Relaxed structures: LaMo2Si2C

A uniaxial stress strained LaMo2Si2C along [110]. Positive strain is tensile. Indices refer to the conventional cell of the ordered crystal (P4/mmm). The atoms and the rest of the lattice relaxed, so that the only stress is the imposed one.

LaMo2Si2C (P4/mmm), relaxed in vdW-DF-cx (VASP):
{"group": "P4/mmm", "cell": {"a": 4.215, "c": 5.444}, "sites": [["C", "1b", 0, 0, 0.5], ["La", "1a", 0, 0, 0], ["Mo", "2e", 0, 0.5, 0.5], ["Si", "2h", 0.5, 0.5, 0.2238]]}

LaMo2Si2C (P4/mmm), relaxed in vdW-DF3-opt2 (Quantum ESPRESSO):
{"group": "P4/mmm", "cell": {"a": 4.226, "c": 5.464}, "sites": [["C", "1b", 0, 0, 0.5], ["La", "1a", 0, 0, 0], ["Mo", "2e", 0, 0.5, 0.5], ["Si", "2h", 0.5, 0.5, 0.2237]]}

LaMo2Si2C (P4/mmm), relaxed in LDA (CP2K):
{"group": "P4/mmm", "cell": {"a": 4.184, "c": 5.417}, "sites": [["C", "1b", 0, 0, 0.5], ["La", "1a", 0, 0, 0], ["Mo", "2e", 0, 0.5, 0.5], ["Si", "2h", 0.5, 0.5, 0.2234]]}

LaMo2Si2C (P4/mmm), +0.8% uniaxial strain along [110], relaxed in r2SCAN (our DFT code):
{"group": "Cmmm", "cell": {"a": 5.971, "b": 6.038, "c": 5.473}, "sites": [["C", "2d", 0, 0, 0.5], ["La", "2a", 0, 0, 0], ["Mo", "4f", 0.25, 0.25, 0.5], ["Si", "4l", 0, 0.5, 0.2255]]}

LaMo2Si2C (P4/mmm), +0.8% uniaxial strain along [110], relaxed in PBEsol (our DFT code):
{"group": "Cmmm", "cell": {"a": 5.924, "b": 5.991, "c": 5.424}, "sites": [["C", "2d", 0, 0, 0.5], ["La", "2a", 0, 0, 0], ["Mo", "4f", 0.25, 0.25, 0.5], ["Si", "4l", 0, 0.5, 0.2247]]}

LaMo2Si2C (P4/mmm), +0.8% uniaxial strain along [110], relaxed in vdW-DF3-opt2 (Quantum ESPRESSO):
{"group": "Cmmm", "cell": {"a": 5.957, "b": 6.025, "c": 5.457}, "sites": [["C", "2d", 0, 0, 0.5], ["La", "2a", 0, 0, 0], ["Mo", "4f", 0.25, 0.25, 0.5], ["Si", "4l", 0, 0.5, 0.2241]]}

LaMo2Si2C (P4/mmm), +0.8% uniaxial strain along [110], relaxed in HSE06 (our DFT code):
{"group": "Cmmm", "cell": {"a": 5.927, "b": 5.995, "c": 5.466}, "sites": [["C", "2d", 0, 0, 0.5], ["La", "2a", 0, 0, 0], ["Mo", "4f", 0.25, 0.25, 0.5], ["Si", "4l", 0, 0.5, 0.2239]]}

LaMo2Si2C (P4/mmm), +1.6% uniaxial strain along [110], relaxed in r2SCAN (our DFT code):
{"group": "Cmmm", "cell": {"a": 5.952, "b": 6.086, "c": 5.467}, "sites": [["C", "2d", 0, 0, 0.5], ["La", "2a", 0, 0, 0], ["Mo", "4f", 0.25, 0.25, 0.5], ["Si", "4l", 0, 0.5, 0.226]]}

LaMo2Si2C (P4/mmm), +1.6% uniaxial strain along [110], relaxed in PBEsol (our DFT code):
{"group": "Cmmm", "cell": {"a": 5.905, "b": 6.039, "c": 5.417}, "sites": [["C", "2d", 0, 0, 0.5], ["La", "2a", 0, 0, 0], ["Mo", "4f", 0.25, 0.25, 0.5], ["Si", "4l", 0, 0.5, 0.2252]]}

LaMo2Si2C (P4/mmm), +1.6% uniaxial strain along [110], relaxed in vdW-DF3-opt2 (Quantum ESPRESSO):
{"group": "Cmmm", "cell": {"a": 5.938, "b": 6.072, "c": 5.45}, "sites": [["C", "2d", 0, 0, 0.5], ["La", "2a", 0, 0, 0], ["Mo", "4f", 0.25, 0.25, 0.5], ["Si", "4l", 0, 0.5, 0.2246]]}

LaMo2Si2C (P4/mmm), +1.6% uniaxial strain along [110], relaxed in HSE06 (our DFT code):
{"group": "Cmmm", "cell": {"a": 5.907, "b": 6.043, "c": 5.459}, "sites": [["C", "2d", 0, 0, 0.5], ["La", "2a", 0, 0, 0], ["Mo", "4f", 0.25, 0.25, 0.5], ["Si", "4l", 0, 0.5, 0.2245]]}

LaMo2Si2C (P4/mmm), +2.4% uniaxial strain along [110], relaxed in r2SCAN (our DFT code):
{"group": "Cmmm", "cell": {"a": 5.934, "b": 6.134, "c": 5.46}, "sites": [["C", "2d", 0, 0, 0.5], ["La", "2a", 0, 0, 0], ["Mo", "4f", 0.25, 0.25, 0.5], ["Si", "4l", 0, 0.5, 0.2265]]}

LaMo2Si2C (P4/mmm), +2.4% uniaxial strain along [110], relaxed in PBEsol (our DFT code):
{"group": "Cmmm", "cell": {"a": 5.887, "b": 6.087, "c": 5.411}, "sites": [["C", "2d", 0, 0, 0.5], ["La", "2a", 0, 0, 0], ["Mo", "4f", 0.25, 0.25, 0.5], ["Si", "4l", 0, 0.5, 0.2258]]}

LaMo2Si2C (P4/mmm), +2.4% uniaxial strain along [110], relaxed in vdW-DF-cx (VASP):
{"group": "Cmmm", "cell": {"a": 5.903, "b": 6.104, "c": 5.424}, "sites": [["C", "2d", 0, 0, 0.5], ["La", "2a", 0, 0, 0], ["Mo", "4f", 0.25, 0.25, 0.5], ["Si", "4l", 0, 0.5, 0.2252]]}

LaMo2Si2C (P4/mmm), +2.4% uniaxial strain along [110], relaxed in vdW-DF3-opt2 (Quantum ESPRESSO):
{"group": "Cmmm", "cell": {"a": 5.92, "b": 6.12, "c": 5.443}, "sites": [["C", "2d", 0, 0, 0.5], ["La", "2a", 0, 0, 0], ["Mo", "4f", 0.25, 0.25, 0.5], ["Si", "4l", 0, 0.5, 0.2252]]}

LaMo2Si2C (P4/mmm), +2.4% uniaxial strain along [110], relaxed in r2SCAN+SOC (our DFT code):
{"group": "Cmmm", "cell": {"a": 5.934, "b": 6.133, "c": 5.459}, "sites": [["C", "2d", 0, 0, 0.5], ["La", "2a", 0, 0, 0], ["Mo", "4f", 0.25, 0.25, 0.5], ["Si", "4l", 0, 0.5, 0.2265]]}

LaMo2Si2C (P4/mmm), +2.4% uniaxial strain along [110], relaxed in HSE06 (our DFT code):
{"group": "Cmmm", "cell": {"a": 5.887, "b": 6.09, "c": 5.451}, "sites": [["C", "2d", 0, 0, 0.5], ["La", "2a", 0, 0, 0], ["Mo", "4f", 0.25, 0.25, 0.5], ["Si", "4l", 0, 0.5, 0.2253]]}

LaMo2Si2C (P4/mmm), +2.4% uniaxial strain along [110], relaxed in LDA (CP2K):
{"group": "Cmmm", "cell": {"a": 5.858, "b": 6.06, "c": 5.396}, "sites": [["C", "2d", 0, 0, 0.5], ["La", "2a", 0, 0, 0], ["Mo", "4f", 0.25, 0.25, 0.5], ["Si", "4l", 0, 0.5, 0.2248]]}

LaMo2Si2C (P4/mmm), +2.4% uniaxial strain along [110], other dimensions held, relaxed in r2SCAN (our DFT code):
{"group": "Cmmm", "cell": {"a": 5.99, "b": 6.134, "c": 5.48}, "sites": [["C", "2d", 0, 0, 0.5], ["La", "2a", 0, 0, 0], ["Mo", "4f", 0.25, 0.25, 0.5], ["Si", "4l", 0, 0.5, 0.2273]]}

LaMo2Si2C (P4/mmm), +2.4% uniaxial strain along [110], other dimensions held, relaxed in PBEsol (our DFT code):
{"group": "Cmmm", "cell": {"a": 5.944, "b": 6.087, "c": 5.431}, "sites": [["C", "2d", 0, 0, 0.5], ["La", "2a", 0, 0, 0], ["Mo", "4f", 0.25, 0.25, 0.5], ["Si", "4l", 0, 0.5, 0.2265]]}

LaMo2Si2C (P4/mmm), +2.4% uniaxial strain along [110], other dimensions held, relaxed in vdW-DF3-opt2 (Quantum ESPRESSO):
{"group": "Cmmm", "cell": {"a": 5.977, "b": 6.12, "c": 5.464}, "sites": [["C", "2d", 0, 0, 0.5], ["La", "2a", 0, 0, 0], ["Mo", "4f", 0.25, 0.25, 0.5], ["Si", "4l", 0, 0.5, 0.2259]]}

LaMo2Si2C (P4/mmm), +2.4% uniaxial strain along [110], other dimensions held, relaxed in HSE06 (our DFT code):
{"group": "Cmmm", "cell": {"a": 5.947, "b": 6.09, "c": 5.472}, "sites": [["C", "2d", 0, 0, 0.5], ["La", "2a", 0, 0, 0], ["Mo", "4f", 0.25, 0.25, 0.5], ["Si", "4l", 0, 0.5, 0.2257]]}
